Relaxed structures: amorphous SiO2/HfO2 with an oxide layer of 75% Mg and 25% Hg

Each slab has the added oxide between SiO2 below and HfO2 above. Learned potentials melted, quenched and relaxed it. DFT then relaxed only its middle, for up to 12 steps.

A slab (Hf24Hg2Mg6O104Si24), relaxed in r2SCAN:
160
Lattice="10.5 0 0 0 10.5 0 0 0 28" pbc="T T F"
O 3.506 0.895 5.142
O 6.03 0.002 5.27
O 0.724 1.404 5.293
O 8.492 1.073 5.37
O 3.828 8.836 5.581
Si 4.524 10.298 5.806
Si 2.151 1.126 6.025
Si 9.848 1.529 6.15
O 1.508 7.546 6.143
Si 7.138 0.727 6.215
O 7.426 4.479 6.199
O 4.62 3.964 6.255
O 1.972 4.996 6.351
O 9.909 5.659 6.433
O 9.697 3.078 6.556
Si 2.565 8.672 6.626
O 1.912 10.171 6.747
O 6.497 2.115 6.786
Si 0.924 6.165 6.817
O 2.488 2.455 6.921
Si 6.124 3.7 6.858
Si 3.104 3.962 6.922
Si 8.919 4.444 6.904
O 4.598 0.019 7.444
O 7.571 10.186 7.399
O 9.974 0.565 7.463
O 3.237 8.404 8.1
Si 8.942 10.105 8.281
O 6.092 4.233 8.401
O 3.309 4.565 8.387
O 0.801 6.593 8.386
O 8.658 4.427 8.523
O 9.435 8.549 8.516
Si 4.135 9.627 8.728
Si 7.353 3.966 9.405
Si 10.476 7.598 9.388
O 5.389 8.962 9.465
O 3.34 0.134 9.692
O 8.782 0.241 9.758
O 7.334 2.392 9.765
O 2.269 2.653 9.9
Si 2.87 4.18 9.873
O 0.805 8.697 10.272
O 1.912 5.328 10.44
O 10.002 6.487 10.534
Si 2.69 1.262 10.63
Si 7.785 1.134 10.669
O 4.192 4.125 10.819
O 7.248 4.732 10.84
O 7.496 8.207 10.805
Si 6.173 9.119 10.864
O 6.517 0.196 11.088
O 1.353 0.608 11.259
Si 0.595 5.504 11.381
Si 0.861 9.603 11.627
O 3.797 1.683 11.768
O 0.131 4.105 11.905
O 8.454 1.636 12.046
O 5.151 8.647 12.045
Si 4.142 3.226 12.165
Si 6.632 4.735 12.326
Hg 8.476 7.55 12.421
O 5.822 6.118 12.498
O 9.961 9.658 12.465
O 0.999 6.518 12.623
O 1.988 8.971 12.621
O 5.691 3.436 12.735
Si 5.02 7.417 13.07
O 3.056 3.729 13.229
O 3.489 6.994 13.4
Si 1.954 7.547 13.404
Mg 1.026 3.254 13.475
O 7.769 4.594 13.512
Hf 9.262 0.771 13.6
O 0.529 1.302 14.032
O 9.012 6.728 14.314
O 5.698 7.856 14.473
O 10.287 4.262 14.566
Si 8.962 5.071 14.611
O 8.255 9.787 14.695
O 1.374 7.794 14.902
Mg 6.782 3.475 15.031
Mg 3.754 3.737 15.033
Hg 6.507 0.379 15.212
O 8.396 2.05 15.156
O 5.378 4.904 15.294
O 5.309 2.106 15.497
O 2.355 2.468 15.532
Mg 1.603 0.635 15.568
Hf 9.211 8.18 15.753
O 8.178 4.74 16.048
Hf 5.365 6.675 16.041
O 7.406 8.037 16.602
O 0.061 9.506 16.596
O 2.891 9.795 16.645
O 3.572 7.047 16.652
Hf 9.115 2.743 16.923
O 10.273 6.987 16.948
Hf 1.779 7.975 16.909
O 0.134 4.136 17.12
O 3.582 4.117 17.1
O 0.47 1.485 17.226
Hf 1.832 3.019 17.363
O 7.021 2.988 17.423
Hf 4.941 2.587 17.492
O 5.942 6.329 17.994
O 5.506 0.783 18.168
O 8.784 1.179 18.238
O 3.167 1.656 18.201
Hf 3.706 10.238 18.427
Hf 10.343 10.402 18.42
Hf 7.164 4.779 18.495
Hf 10.489 5.584 18.509
O 1.723 6.639 18.477
Mg 3.306 5.445 18.634
Hf 7.156 7.946 18.557
O 8.47 6.391 18.773
O 1.738 9.409 18.912
O 8.92 3.873 18.989
O 5.321 8.876 19.01
O 8.786 9.134 18.992
Mg 7.12 1.21 19.107
O 5.375 3.86 19.07
O 1.741 4.111 19.096
O 0.063 5.189 20.645
O 3.548 5.19 20.645
O 7.053 5.189 20.641
O 0.061 10.44 20.649
O 3.557 10.438 20.653
O 7.06 10.439 20.655
O 0.062 2.663 20.848
O 3.56 2.662 20.846
O 7.064 2.664 20.843
O 0.056 7.914 20.84
O 3.555 7.913 20.846
O 7.057 7.913 20.837
Hf 1.81 3.78 21.133
Hf 5.31 3.779 21.127
Hf 8.813 3.778 21.13
Hf 1.806 9.031 21.134
Hf 5.307 9.03 21.137
Hf 8.808 9.031 21.133
Hf 0.062 1.192 22.237
Hf 3.561 1.193 22.236
Hf 7.062 1.196 22.236
Hf 0.056 6.445 22.23
Hf 3.553 6.441 22.231
Hf 7.055 6.443 22.226
O 5.303 5.15 22.596
O 1.807 5.151 22.607
O 8.806 5.152 22.597
O 1.809 10.4 22.608
O 5.31 10.4 22.61
O 8.815 10.4 22.607
O 1.813 2.342 22.664
O 5.314 2.343 22.656
O 8.811 2.343 22.663
O 1.802 7.593 22.66
O 5.308 7.59 22.659
O 8.803 7.593 22.657

A slab (Hf24Hg2Mg6O104Si24), relaxed in r2SCAN:
160
Lattice="10.5 0 0 0 10.5 0 0 0 28" pbc="T T F"
O 4.682 3.587 5.166
O 5.248 6.187 5.243
O 3.889 1.062 5.25
O 7.399 4.626 5.278
O 4.439 8.883 5.34
O 2.062 2.992 5.603
O 0.279 1.008 5.682
Si 5.783 4.693 5.661
Si 3.622 2.554 5.889
O 9.86 3.636 5.854
O 8.658 9.953 5.939
O 9.553 6.292 6.012
Si 5.192 7.603 6.038
Si 4.602 10.347 6.047
O 6.201 0.14 6.215
Si 0.587 2.57 6.175
Si 8.778 4.847 6.178
O 6.732 8.081 6.315
O 0.325 8.695 6.449
Si 10.162 10.208 6.48
Si 7.301 9.563 6.718
Si 10.303 7.266 7.103
O 5.727 4.439 7.254
O 4.367 7.405 7.408
O 3.867 2.398 7.509
O 4.069 10.345 7.592
O 8.222 4.952 7.725
O 1.017 6.368 7.719
O 0.714 2.523 7.79
O 10.142 0.188 8.034
O 9.318 7.638 8.348
O 7.586 9.566 8.32
Si 6.739 4.906 8.411
Si 4.22 1.172 8.534
Si 10.347 1.604 8.801
Si 4.479 6.776 8.882
O 5.923 6.128 9.046
O 8.904 2.273 9.073
O 3.214 5.776 9.079
Si 1.592 5.973 9.198
Si 8.409 8.567 9.291
O 5.591 1.36 9.41
O 3.069 1.086 9.667
O 7.126 4.092 9.738
O 0.923 4.676 9.858
O 4.337 7.948 9.989
O 0.566 1.371 10.217
O 1.265 7.196 10.249
O 7.532 7.581 10.227
Si 8.333 3.171 10.304
O 9.083 9.563 10.383
Si 2.06 1.571 10.798
Si 6.061 1.436 11.002
O 9.582 3.711 11.158
O 7.447 2.268 11.304
O 2.146 3.098 11.317
Si 0.707 4.068 11.433
O 6.725 10.475 11.424
Si 4.303 7.919 11.598
Si 8.246 9.962 11.717
Si 7.3 7.213 11.792
Si 1.376 7.016 11.864
O 4.901 1.958 11.96
O 2.104 0.559 12.106
O 5.674 7.203 12.12
O 4.241 9.461 12.093
O 2.98 7.192 12.191
O 1.016 5.475 12.304
O 8.124 6.058 12.45
O 9.284 0.325 12.586
O 7.902 8.595 12.58
O 0.325 7.926 12.669
Si 3.21 10.271 13.018
O 0.507 3.309 13.056
Mg 4.065 3.141 13.316
Mg 0.466 9.724 13.346
Mg 9.302 6.949 13.733
Hf 9.727 1.963 13.816
O 2.3 9.411 14.036
O 3.982 0.644 14.152
O 3.092 4.645 14.256
Hg 6.089 1.001 14.426
O 7.878 2.22 14.539
Hf 1.16 4.495 14.718
Hg 6.418 8.553 14.666
O 0.096 0.484 14.756
O 5.302 3.123 14.805
O 4.424 8.041 14.931
O 0.048 6.098 15.031
Mg 4.514 5.884 15.116
O 6.509 5.497 15.158
O 8.147 7.688 15.226
O 10.477 2.891 15.528
Hf 6.936 3.655 15.722
Hf 3.525 9.639 15.808
O 4.977 0.344 16.54
O 1.606 4.863 16.711
O 1.838 10.46 16.698
O 8.751 0.206 16.849
Hf 0.085 1.063 16.755
O 8.508 4.925 16.764
Hf 7.292 6.594 16.817
O 5.151 6.187 17.037
Hf 0.027 6.325 17.139
O 6.329 2.997 17.542
O 3.603 8.565 17.608
O 8.988 7.559 17.708
O 1.182 7.751 17.675
O 6.575 8.258 17.958
O 0.666 2.434 18.113
Hf 5.093 1.326 18.244
O 3.721 2.958 18.261
Hf 8.34 9.475 18.306
Hf 1.921 3.865 18.426
Mg 5.14 4.414 18.466
Hf 1.817 9.424 18.455
Mg 8.558 4.394 18.629
Hf 4.848 7.372 18.56
O 10.436 10.276 18.728
O 10.471 5.207 18.838
O 3.448 0.276 18.949
O 6.83 0.335 18.907
O 6.864 5.559 18.877
O 3.542 5.682 18.966
O 1.667 4.132 20.527
O 5.166 4.131 20.526
O 8.661 4.133 20.529
O 1.677 9.382 20.523
O 5.178 9.381 20.528
O 8.672 9.384 20.524
O 1.669 1.411 20.717
O 5.17 1.41 20.724
O 8.669 1.414 20.721
O 1.671 6.66 20.721
O 5.173 6.661 20.723
O 8.671 6.661 20.722
Hf 3.42 0.297 21.007
Hf 6.92 0.297 21.01
Hf 10.419 0.299 21.003
Hf 3.42 5.548 21.008
Hf 6.92 5.546 21.011
Hf 10.419 5.547 21.01
Hf 1.667 2.883 22.11
Hf 5.167 2.885 22.112
Hf 8.667 2.883 22.114
Hf 1.673 8.135 22.109
Hf 5.175 8.134 22.113
Hf 8.674 8.134 22.111
O 3.414 1.739 22.533
O 6.918 1.737 22.538
O 10.419 1.736 22.534
O 3.416 4.182 22.485
O 6.91 4.179 22.488
O 10.412 4.179 22.484
O 3.422 6.991 22.533
O 6.924 6.987 22.538
O 10.424 6.988 22.537
O 3.425 9.433 22.484
O 6.926 9.43 22.486
O 10.423 9.43 22.476

A slab (Hf24Hg2Mg6O104Si24), relaxed in r2SCAN:
160
Lattice="10.5 0 0 0 10.5 0 0 0 28" pbc="T T F"
O 6.951 3.549 5.083
O 6.337 0.711 5.153
O 8.089 6.135 5.409
O 4.456 2.57 5.454
O 9.718 8.455 5.466
Si 6.037 2.273 5.595
O 7.079 8.586 5.635
O 1.895 8.942 5.618
O 0.237 0.528 5.76
Si 8.378 7.651 6.001
O 2.039 2.406 6.091
Si 7.242 4.876 6.056
O 3.613 6.975 6.145
Si 0.393 9.435 6.059
O 4.548 9.423 6.125
Si 6.135 9.835 6.075
O 5.799 5.492 6.449
Si 3.227 8.515 6.473
O 9.952 2.892 6.582
Si 0.662 1.818 6.666
Si 3.451 2.865 6.71
O 3.433 4.455 6.992
Si 4.321 5.8 7.016
O 6.229 2.314 7.193
O 8.01 4.345 7.4
O 8.595 7.397 7.589
O 6.647 10.227 7.572
O 0.296 9.447 7.673
Si 8.977 3.139 7.864
O 2.76 8.645 8.047
O 3.767 2.085 8.127
Si 6.831 1.205 8.193
O 0.946 1.65 8.277
O 8.358 1.677 8.295
O 4.397 6.359 8.512
Si 1.286 8.733 8.734
O 0.512 7.299 8.911
Si 9.271 7.303 9.055
O 9.938 3.443 9.204
Si 0.654 2.436 9.623
Si 3.498 2.846 9.576
O 6.276 1.312 9.701
O 1.947 3.417 9.767
O 4.438 4.134 9.832
O 8.787 8.662 9.816
Si 4.056 5.72 9.954
O 9.167 6.011 9.954
O 1.398 9.467 10.138
Mg 0.623 5.825 10.323
O 2.567 5.985 10.456
O 3.655 1.783 10.728
O 0.637 1.378 10.881
O 5.068 6.404 11.002
O 8.016 3.285 11.123
Si 8.066 9.036 11.22
O 6.505 8.584 11.292
Si 1.281 10.459 11.402
O 8.221 0.1 11.49
Hf 7.056 1.667 11.532
Hg 7.472 4.957 11.975
O 0.583 7.009 11.985
Si 5.766 7.376 12.08
O 2.75 10.469 12.11
Si 3.706 1.298 12.273
Hg 2.599 7.301 12.431
O 8.773 8.191 12.415
O 5.303 1.326 12.558
O 0.426 9.68 12.559
Si 10.307 8.167 12.848
O 4.492 8.053 12.932
O 6.712 6.488 13.007
O 2.902 2.254 13.284
O 7.548 2.161 13.694
O 0.301 2.358 14.008
O 0.081 7.914 14.398
Mg 6.047 1.023 14.472
Si 4.363 8.768 14.536
O 4.501 10.331 14.479
Si 1.849 2.225 14.556
Hf 9.061 2.727 14.817
O 2.922 8.125 14.983
Mg 1.312 9.388 15.011
O 5.72 8.097 15.114
O 7.414 10.313 15.247
O 1.921 0.754 15.31
O 2.188 3.567 15.373
O 8.752 4.57 15.489
Mg 9.706 6.487 15.52
Si 7.057 8.814 15.707
O 8.216 7.717 15.879
O 8.901 2.138 16.713
O 0.755 6.109 16.837
O 6.364 2.293 16.939
O 1.068 9.179 16.995
O 3.674 2.128 17.116
O 3.494 5.704 17.077
O 3.67 9.281 17.146
O 6.547 5.633 17.24
Mg 7.557 0.569 17.309
Hf 2.564 3.847 17.333
Hf 7.557 3.903 17.314
Hf 2.544 7.495 17.288
O 6.647 9.124 17.29
O 1.137 2.203 17.381
Hf 2.499 0.495 17.455
Mg 7.548 7.302 17.728
O 9.218 0.235 18.388
O 9.255 4.058 18.45
O 9.288 7.415 18.524
Hf 5.124 2.15 18.63
Hf 10.167 2.066 18.567
Hf 5.038 5.731 18.632
Hf 10.496 5.727 18.65
Hf 10.392 9.136 18.663
Hf 5.108 9.233 18.682
O 4.056 3.935 18.81
O 3.939 7.469 18.785
O 3.925 0.459 18.959
O 1.335 4.187 19.024
O 1.189 0.355 19.099
O 6.458 0.506 19.073
O 6.578 3.817 19.105
O 1.325 7.451 19.057
O 6.365 7.427 19.209
O 0.076 2.202 20.746
O 0.076 5.703 20.747
O 0.077 9.201 20.748
O 5.325 2.202 20.753
O 5.325 5.702 20.753
O 5.326 9.201 20.753
O 2.603 2.197 20.948
O 7.851 2.197 20.948
O 2.604 5.697 20.947
O 7.852 5.698 20.948
O 2.605 9.197 20.945
O 7.854 9.196 20.949
Hf 1.492 0.447 21.232
Hf 6.741 0.446 21.237
Hf 1.491 3.947 21.231
Hf 6.74 3.947 21.237
Hf 1.491 7.447 21.231
Hf 6.74 7.447 21.237
Hf 4.076 2.196 22.338
Hf 9.329 2.197 22.332
Hf 4.075 5.697 22.337
Hf 9.328 5.697 22.333
Hf 4.076 9.196 22.336
Hf 9.329 9.195 22.335
O 5.372 0.449 22.709
O 0.123 0.451 22.705
O 0.123 3.948 22.703
O 5.372 3.949 22.711
O 0.124 7.45 22.705
O 5.372 7.45 22.711
O 2.931 0.447 22.759
O 8.183 0.447 22.76
O 2.931 3.948 22.759
O 8.183 3.947 22.759
O 2.93 7.447 22.758
O 8.183 7.446 22.761

A slab (Hf24Hg2Mg6O104Si24), relaxed in r2SCAN:
160
Lattice="10.5 0 0 0 10.5 0 0 0 28" pbc="T T F"
O 7.549 8.555 5.098
O 10.416 8.448 5.234
O 9.002 6.321 5.279
O 5.518 10.246 5.442
O 6.22 2.295 5.629
Si 8.935 7.883 5.639
O 3.552 1.296 5.739
O 8.865 1.651 5.822
O 2.024 6.709 5.891
O 2.268 9.375 5.851
O 0.997 1.225 5.968
O 0.493 4.634 6.037
Si 5.123 1.172 6.119
O 8.237 4.099 6.089
Si 1.264 8.144 6.138
Si 6.49 9.203 6.176
Si 7.66 2.62 6.341
Si 9.44 5.14 6.307
Si 2.34 0.419 6.373
Si 10.136 1.412 6.792
Si 1.809 5.321 6.758
O 5.609 8.139 7.032
O 3.163 4.462 7.06
O 8.773 8.165 7.247
O 7.305 10.165 7.225
O 9.89 0.076 7.671
O 0.75 8.021 7.687
O 5.156 1.197 7.757
O 10.246 2.674 7.821
O 9.471 5.821 7.785
O 7.465 2.416 7.945
Si 8.641 9.618 7.949
O 2.434 0.303 7.983
O 1.423 5.681 8.311
O 5.323 3.706 8.457
Si 4.047 4.688 8.452
O 4.529 6.225 8.463
Si 0.167 6.698 8.483
Si 5.025 7.752 8.508
Si 6.013 2.256 8.654
O 3.753 8.69 8.924
Si 2.906 10.015 9.327
Si 10.309 2.611 9.475
O 6.225 7.795 9.534
O 8.345 9.395 9.508
O 3.373 4.452 9.915
O 10.407 7.078 10.024
O 10.336 1.117 10.07
O 9.008 3.402 10.053
O 6.17 1.811 10.168
O 1.118 3.28 10.183
O 1.587 9.708 10.225
O 3.929 0.405 10.273
Si 7.208 8.695 10.439
Si 5.378 0.675 10.993
Si 0.407 0.006 11.093
O 6.26 9.856 11.074
Hg 4.301 5.445 11.348
Si 8.885 3.904 11.591
Si 10.466 6.538 11.576
O 7.702 7.727 11.573
Si 1.159 3.86 11.707
O 1.215 5.481 11.676
O 9.131 5.539 11.675
O 9.711 9.826 11.89
O 7.406 3.806 12.186
O 10.225 3.352 12.369
O 1.249 0.451 12.48
O 5.169 1.316 12.482
Mg 7.372 5.924 12.54
O 2.397 3.403 12.655
O 5.392 6.321 12.748
O 0.007 7.575 12.775
Hg 3.196 0.777 12.86
Mg 8.585 8.52 13.088
Mg 6.168 2.85 13.409
Mg 0.446 9.474 13.526
O 6.683 9.444 14.003
O 7.66 7.064 14.105
Hf 5.699 7.686 14.178
Si 2.849 3.49 14.252
O 4.478 3.61 14.287
O 3.931 8.601 14.414
O 9.316 9.373 14.735
O 7.46 1.863 14.793
O 7.291 4.517 14.811
O 2.39 2.062 14.915
O 2.192 4.752 15.011
O 1.406 9.749 15.295
Hf 7.493 10.4 15.471
Si 7.717 3.231 15.675
Mg 5.119 4.687 15.824
Mg 7.814 6.251 15.818
O 5.618 6.647 15.92
Hf 3.004 8.821 16.084
O 9.136 3.275 16.415
Hf 10.294 8.696 16.384
O 9.626 6.751 16.549
O 1.637 7.388 16.477
Hf 1.633 1.336 16.645
O 5.846 10.338 16.573
O 6.385 3.291 16.697
O 10.427 0.354 16.86
Hf 1.886 5.353 16.9
O 8.366 9.567 17.129
O 1.322 3.273 17.169
O 3.112 0.195 17.293
O 3.757 5.399 17.29
O 4.001 8.316 17.726
O 7.374 6.787 17.758
Hf 5.391 6.82 18.117
Hf 10.035 3.293 18.305
Hf 4.941 10.204 18.307
Hf 9.187 6.543 18.515
Hf 9.375 0.102 18.566
O 8.402 1.866 18.561
Hf 6.814 3.25 18.619
O 10.24 8.538 18.571
O 8.464 4.583 18.667
O 0.481 5.224 18.657
O 0.487 1.507 18.946
O 5.765 1.506 18.968
O 5.827 4.981 18.987
O 6.002 8.626 19.025
O 4.511 3.292 20.598
O 9.763 3.295 20.588
O 4.512 6.789 20.598
O 9.763 6.787 20.588
O 4.516 10.288 20.596
O 9.766 10.287 20.588
O 1.79 3.283 20.79
O 7.037 3.288 20.793
O 1.79 6.783 20.792
O 7.039 6.786 20.794
O 1.793 10.284 20.787
O 7.04 10.286 20.789
Hf 0.68 1.533 21.072
Hf 5.928 1.536 21.082
Hf 0.677 5.034 21.075
Hf 5.925 5.037 21.083
Hf 0.68 8.532 21.073
Hf 5.928 8.537 21.081
Hf 3.261 3.282 22.182
Hf 8.515 3.287 22.176
Hf 3.262 6.782 22.182
Hf 8.516 6.785 22.177
Hf 3.263 10.283 22.18
Hf 8.517 10.285 22.174
O 9.81 1.538 22.542
O 9.809 5.039 22.549
O 9.81 8.535 22.544
O 2.116 1.531 22.603
O 4.558 1.536 22.553
O 7.371 1.536 22.603
O 2.115 5.031 22.605
O 4.556 5.037 22.556
O 7.368 5.036 22.606
O 2.116 8.534 22.604
O 4.558 8.535 22.553
O 7.37 8.538 22.604

A slab (Hf24Hg2Mg6O104Si24), relaxed in r2SCAN:
160
Lattice="10.5 0 0 0 10.5 0 0 0 28" pbc="T T F"
O 5.884 4.93 5.197
O 6.747 2.186 5.283
O 7.482 9.965 5.349
O 4.007 6.961 5.482
O 6.456 7.503 5.495
O 4.28 2.982 5.646
O 2.08 8.963 5.69
O 2.395 1.121 5.765
O 1.711 3.65 5.849
O 1.597 6.34 5.819
Si 5.82 3.424 5.853
Si 5.43 6.338 5.925
Si 7.099 0.85 6.15
Si 2.645 7.499 6.171
O 8.898 7.745 6.208
Si 7.484 8.54 6.161
Si 2.865 2.581 6.286
O 9.919 5.189 6.269
Si 1.023 4.974 6.46
Si 1.762 10.338 6.52
O 0.201 0.15 6.849
O 5.765 0.5 7.049
Si 9.241 6.435 7.098
O 8.332 1.097 7.17
O 6.34 3.605 7.394
O 5.428 6.012 7.54
O 7.07 8.876 7.709
O 7.943 5.783 7.789
O 2.886 7.628 7.776
O 3.097 2.569 7.885
Si 9.657 0.679 7.98
O 2.472 10.2 7.964
O 1.308 4.886 8.062
Si 6.574 5.019 8.177
O 10.321 6.966 8.219
Si 6.027 9.979 8.3
Si 3.154 8.936 8.698
O 10.076 2.051 8.774
O 4.735 9.194 8.828
O 9.632 9.844 8.896
Si 9.717 8.226 9.335
Si 3.372 2.573 9.475
O 6.668 0.189 9.567
Si 1.393 4.851 9.647
Si 9.469 3.071 9.82
O 6.46 5.089 9.756
O 8.317 7.795 9.846
O 4.869 2.748 9.925
O 2.687 1.205 10.145
O 2.455 3.76 10.101
O 10.37 4.309 10.145
O 2.757 8.579 10.231
O 1.74 6.172 10.421
Mg 6.9 6.871 10.392
Mg 6.13 1.571 10.647
O 8.164 2.832 10.632
O 0.241 8.276 10.582
Si 1.65 7.666 11.048
Mg 6.86 4.203 11.404
Si 2.574 1.029 11.738
O 7.235 6.02 12.101
O 4.149 1.189 12.284
O 1.659 2.279 12.341
O 6.239 2.695 12.503
O 1.909 10.295 12.475
O 1.784 7.581 12.649
Si 4.812 2.369 13.195
O 3.741 3.603 13.335
Si 7.687 6.507 13.549
Si 2.166 3.195 13.599
Mg 2.66 8.956 13.611
O 0.997 4.288 13.684
O 8.699 7.785 13.673
O 6.306 10.013 13.964
Hg 7.893 0.74 14.289
O 8.58 5.348 14.281
Hg 0.425 0.836 14.365
O 6.27 6.673 14.358
O 5.096 1.744 14.689
O 9.099 2.41 14.832
Hf 10.245 7.788 14.905
O 2.201 2.401 15.022
Hf 10.075 4.331 15.023
O 1.078 9.279 14.977
O 3.874 9.71 15.033
Si 5.213 0.128 15.09
O 0.591 6.107 15.457
Si 5.482 6.443 15.738
O 3.884 6.691 15.74
O 6.031 0.227 16.535
O 5.947 5.04 16.495
O 9.176 7.933 16.545
O 0.843 4.034 16.748
O 8.729 4.23 16.795
O 6.259 7.56 16.767
Hf 2.313 9.703 16.844
O 8.715 0.582 16.852
O 0.994 0.773 16.856
O 3.422 4.209 16.866
Hf 2.289 5.893 16.883
O 3.517 0.865 16.966
Hf 7.933 2.377 17.044
O 1.507 7.822 17.049
Hf 2.393 2.498 17.228
Mg 7.699 9.375 17.248
Mg 7.66 5.929 17.36
O 3.885 9.264 18.141
Hf 4.998 0.717 18.308
O 6.424 2.462 18.312
Hf 4.931 4.375 18.288
Hf 10.205 0.601 18.404
Hf 10.204 4.298 18.441
O 3.849 6.172 18.378
Hf 10.349 7.766 18.367
O 9.161 2.447 18.549
O 9.219 6.087 18.544
Hf 5.128 7.749 18.474
O 3.969 2.556 18.668
O 1.229 5.825 18.729
O 9.201 9.368 18.681
O 6.379 9.495 18.847
O 1.219 9.609 18.793
O 1.178 2.537 18.866
O 6.39 5.924 18.901
O 0.064 0.746 20.48
O 5.316 0.743 20.483
O 0.06 4.233 20.491
O 5.311 4.233 20.485
O 0.063 7.732 20.48
O 5.314 7.733 20.478
O 2.589 0.736 20.671
O 7.839 0.74 20.679
O 2.585 4.232 20.685
O 7.836 4.237 20.688
O 2.585 7.73 20.669
O 7.836 7.738 20.676
Hf 1.469 2.483 20.971
Hf 6.721 2.487 20.972
Hf 1.468 5.98 20.97
Hf 6.721 5.986 20.967
Hf 1.473 9.484 20.958
Hf 6.723 9.488 20.966
Hf 4.055 0.733 22.062
Hf 9.308 0.737 22.065
Hf 4.056 4.231 22.067
Hf 9.305 4.235 22.074
Hf 4.053 7.731 22.057
Hf 9.305 7.736 22.063
O 0.097 2.483 22.444
O 5.345 2.485 22.442
O 0.095 5.988 22.441
O 5.344 5.985 22.434
O 0.096 9.488 22.425
O 5.344 9.484 22.429
O 2.905 2.479 22.497
O 8.157 2.486 22.501
O 2.906 5.986 22.493
O 8.155 5.991 22.495
O 2.906 9.481 22.483
O 8.157 9.487 22.494

A slab (Hf24Hg2Mg6O104Si24), relaxed in r2SCAN:
160
Lattice="10.5 0 0 0 10.5 0 0 0 28" pbc="T T F"
O 0.84 8.941 5.198
O 9.098 7.178 5.441
O 5.346 7.885 5.517
O 3.725 9.862 5.461
O 8.989 4.465 5.703
O 6.382 10.398 5.652
O 1.665 0.791 5.765
O 8.192 1.866 5.858
O 2.261 3.598 5.929
O 4.191 5.452 5.894
O 6.791 5.821 5.918
Si 2.143 9.735 5.902
Si 9.937 8.491 5.977
Si 5.168 9.394 6.085
O 8.937 9.77 6.067
Si 8.383 5.905 6.187
Si 5.375 6.476 6.316
Si 7.77 0.373 6.366
Si 1.586 2.216 6.527
Si 9.028 3.075 6.555
O 0.037 2.566 6.733
Si 2.922 4.879 6.721
O 1.899 6.135 6.96
O 2.336 8.826 7.263
O 10.449 7.977 7.432
Si 1.474 7.513 7.74
O 5.347 9.317 7.714
O 8.534 5.994 7.812
O 2.355 1.893 7.914
O 5.153 6.781 7.913
O 7.542 0.557 7.961
O 8.458 3.424 8.053
O 3.437 4.273 8.152
Si 5.214 8.133 8.828
Si 8.52 4.809 8.923
Si 2.932 2.97 8.967
O 1.63 7.352 9.349
O 4.269 2.203 9.496
Si 7.685 0.718 9.553
O 3.995 8.678 9.701
O 7.091 4.601 9.788
O 6.403 7.784 9.874
O 7.944 2.196 10.107
O 9.563 5.085 10.125
O 6.199 0.369 10.157
O 1.921 3.258 10.174
O 0.875 9.758 10.219
O 8.924 10.407 10.161
Si 5.037 1.416 10.643
Si 1.299 8.258 10.66
Si 7.159 3.374 10.866
Si 10.255 0.069 11.093
Si 3.915 9.228 11.201
O 4.02 0.351 11.387
O 0.275 1.571 11.359
O 5.809 2.634 11.473
O 0.141 7.534 11.505
Si 6.525 7.662 11.482
Si 1.287 2.844 11.638
O 2.564 8.527 11.695
Si 9.468 4.827 11.763
O 7.947 8.301 11.862
O 8.171 3.834 12.049
O 5.248 8.672 12.029
O 0.329 4.072 12.132
O 6.268 6.235 12.181
Si 9.386 7.848 12.533
O 10.01 9.764 12.489
O 2.445 2.584 12.696
O 9.131 6.113 12.7
Hg 5.88 10.182 13.522
O 4.206 5.978 13.772
Si 5.764 6.129 13.8
Hg 7.027 2.825 14.226
O 9.321 8.098 14.153
Mg 0.402 9.518 14.276
O 7.39 0.806 14.395
O 4.224 0.877 14.412
O 1.979 8.294 14.437
O 6.664 4.87 14.485
O 6.425 7.423 14.57
Hf 2.854 2.565 14.718
O 1.596 0.713 14.795
Mg 2.588 6.154 14.752
O 1.821 4.283 14.888
Mg 8.449 6.283 14.91
Mg 8.369 9.646 15.011
Hf 3.081 9.775 15.079
O 4.441 3.187 16.008
O 9.969 9.934 16.051
O 9.83 5.714 16.173
O 4.574 9.175 16.256
O 10.046 2.594 16.542
O 2.071 2.444 16.632
O 4.751 6.108 16.587
O 1.972 6.245 16.65
O 7.259 9.469 16.569
O 7.122 2.656 16.651
Hf 0.756 4.375 16.734
O 7.311 6.113 16.688
O 2.046 9.655 16.81
Mg 6.216 0.845 16.876
Hf 0.697 0.887 16.916
Hf 5.947 4.405 16.906
Hf 6.011 7.765 16.901
Mg 0.957 7.895 17.07
O 4.522 0.873 17.873
O 9.771 7.864 18.017
Hf 3.454 2.598 18.117
Hf 8.631 2.608 18.093
Hf 3.377 6.128 18.14
Hf 8.769 6.052 18.11
Hf 8.626 9.57 18.141
Hf 3.513 9.577 18.225
O 9.809 0.769 18.36
O 4.622 4.289 18.41
O 9.855 4.357 18.365
O 4.647 7.869 18.425
O 7.331 0.824 18.549
O 2.071 4.35 18.457
O 2.062 0.894 18.632
O 7.309 4.353 18.555
O 7.291 7.875 18.591
O 2.144 7.867 18.653
O 3.225 2.599 20.246
O 8.474 2.61 20.237
O 3.227 6.104 20.244
O 8.477 6.096 20.237
O 3.224 9.601 20.245
O 8.472 9.597 20.237
O 0.7 2.603 20.432
O 5.948 2.603 20.432
O 0.703 6.104 20.437
O 5.951 6.101 20.43
O 0.697 9.603 20.431
O 5.946 9.603 20.433
Hf 1.817 0.852 20.728
Hf 7.063 0.852 20.72
Hf 1.82 4.352 20.728
Hf 7.071 4.352 20.723
Hf 1.819 7.853 20.73
Hf 7.066 7.852 20.72
Hf 4.485 2.6 21.828
Hf 9.732 2.602 21.821
Hf 4.487 6.1 21.826
Hf 9.732 6.1 21.823
Hf 4.482 9.6 21.828
Hf 9.73 9.6 21.82
O 0.38 0.852 22.25
O 3.191 0.851 22.199
O 8.44 0.853 22.185
O 3.196 4.353 22.198
O 8.443 4.354 22.198
O 8.442 7.849 22.189
O 3.194 7.853 22.201
O 5.636 7.851 22.249
O 5.633 0.852 22.252
O 0.385 4.35 22.252
O 5.638 4.351 22.25
O 0.382 7.853 22.253
